Relaxed crystal structures

Fe3O5 (C2/c), relaxed in r2SCAN+U:
{"group": "C2/c", "cell": {"a": 10.068, "b": 4.953, "c": 7.178, "beta": 112.62}, "sites": [["Fe", "4a", 0, 0, 0], ["Fe", "8f", 0.1324, 0.4973, 0.2293], ["O", "4e", 0, 0.7884, 0.25], ["O", "8f", 0.083, 0.6744, 0.9529], ["O", "8f", 0.1814, 0.1492, 0.15]]}

FeTiO3 (R-3), no spin, relaxed in r2SCAN+U:
{"group": "R-3", "cell": {"a": 5.005, "c": 13.478}, "sites": [["Fe", "6c", 0, 0, 0.3439], ["Ti", "6c", 0, 0, 0.1426], ["O", "18f", 0.3124, 0.0088, 0.2488]]}

FeO2 (P2/c), relaxed in r2SCAN+U:
{"group": "P2/c", "cell": {"a": 4.402, "b": 5.4, "c": 4.849, "beta": 87.64}, "sites": [["Fe", "2f", 0.5, 0.658, 0.25], ["Fe", "2e", 0, 0.1494, 0.25], ["O", "4g", 0.2237, 0.1089, 0.5668], ["O", "4g", 0.2576, 0.3753, 0.0942]]}

Fe5Ti3O12 (P1), relaxed in r2SCAN+U:
{"group": "P1", "cell": {"a": 5.088, "b": 5.095, "c": 9.743, "alpha": 75.75, "beta": 76.02, "gamma": 60.26}, "sites": [["Fe", "1a", 0, 0, 0], ["Fe", "1a", 0.0921, 0.1164, 0.6915], ["Fe", "1a", 0.2473, 0.2515, 0.2516], ["Fe", "1a", 0.606, 0.6141, 0.1829], ["Fe", "1a", 0.7441, 0.7422, 0.7585], ["Ti", "1a", 0.3478, 0.3537, 0.9489], ["Ti", "1a", 0.492, 0.5097, 0.5033], ["Ti", "1a", 0.8491, 0.8612, 0.4402], ["O", "1a", 0.0191, 0.2867, 0.09], ["O", "1a", 0.0541, 0.7259, 0.8481], ["O", "1a", 0.1109, 0.5266, 0.5926], ["O", "1a", 0.226, 0.8451, 0.3586], ["O", "1a", 0.2902, 0.6088, 0.0863], ["O", "1a", 0.3571, 0.0592, 0.8445], ["O", "1a", 0.513, 0.7855, 0.5948], ["O", "1a", 0.5601, 0.2416, 0.3555], ["O", "1a", 0.6124, 0.0082, 0.0848], ["O", "1a", 0.724, 0.3671, 0.8502], ["O", "1a", 0.7756, 0.1274, 0.5936], ["O", "1a", 0.8326, 0.5772, 0.3588]]}
